Relaxed crystal structures

BaMnAs2 (Amm2), relaxed in r2SCAN:
{"group": "Amm2", "cell": {"a": 5.985, "b": 23.285, "c": 6.007}, "sites": [["Ba", "4d", 0, 0.1156, 0.005], ["Ba", "4e", 0.5, 0.1069, 0.5], ["Mn", "8f", 0.2511, 0.25, 0.2542], ["As", "4d", 0, 0.3128, 0.0046], ["As", "4e", 0.5, 0.3127, 0.5039], ["As", "4c", 0.2914, 0, 0.1784], ["As", "4c", 0.2097, 0, 0.7727]]}

BaSrMn2As4 (Amm2), relaxed in r2SCAN:
{"group": "Amm2", "cell": {"a": 5.912, "b": 22.574, "c": 5.988}, "sites": [["Sr", "4d", 0, 0.114, 0.005], ["Ba", "4e", 0.5, 0.1075, 0.5017], ["Mn", "8f", 0.2505, 0.2501, 0.2532], ["As", "4d", 0, 0.3155, 0.0033], ["As", "4e", 0.5, 0.3153, 0.5032], ["As", "4c", 0.2874, 0, 0.1815], ["As", "4c", 0.2108, 0, 0.7759]]}

BaSrMn2As4 (Pmn21), relaxed in r2SCAN:
{"group": "Pmn2_1", "cell": {"a": 4.084, "b": 22.882, "c": 4.207}, "sites": [["Sr", "2a", 0, 0.8649, 0], ["Ba", "2a", 0, 0.6438, -0.0023], ["Mn", "2a", 0, 0.001, 0.4985], ["Mn", "2a", 0, 0.4989, 0.5001], ["As", "2a", 0, 0.0657, -0.0015], ["As", "2a", 0, 0.4347, 0.0002], ["As", "2a", 0, 0.7584, 0.5164], ["As", "2a", 0, 0.2418, 0.3902]]}

BaSrMn3As4 (Imm2), relaxed in r2SCAN:
{"group": "Imm2", "cell": {"a": 49.692, "b": 4.102, "c": 4.154}, "sites": [["Ba", "4c", 0.0528, 0, 0], ["Sr", "4c", 0.3153, 0, 0.0023], ["Mn", "4c", 0.1194, 0, 0.5023], ["Mn", "4c", 0.3811, 0, 0.5022], ["Mn", "4c", 0.2497, 0, 0.5022], ["As", "4c", 0.4109, 0, 0.0022], ["As", "4c", 0.1492, 0, 0.0023], ["As", "4c", 0.2201, 0, 0.0022], ["As", "2a", 0, 0, 0.5166], ["As", "2b", 0, 0.5, 0.895]]}

BaCaMn2As4 (Pmn21), relaxed in r2SCAN:
{"group": "Pmn2_1", "cell": {"a": 4.04, "b": 22.389, "c": 4.147}, "sites": [["Ca", "2a", 0, 0.8688, 0], ["Ba", "2a", 0, 0.6485, 0.0019], ["Mn", "2a", 0, 0.0009, 0.4941], ["Mn", "2a", 0, 0.499, 0.5044], ["As", "2a", 0, 0.0681, -0.0059], ["As", "2a", 0, 0.4326, 0.0044], ["As", "2a", 0, 0.7666, 0.5174], ["As", "2a", 0, 0.2339, 0.4014]]}
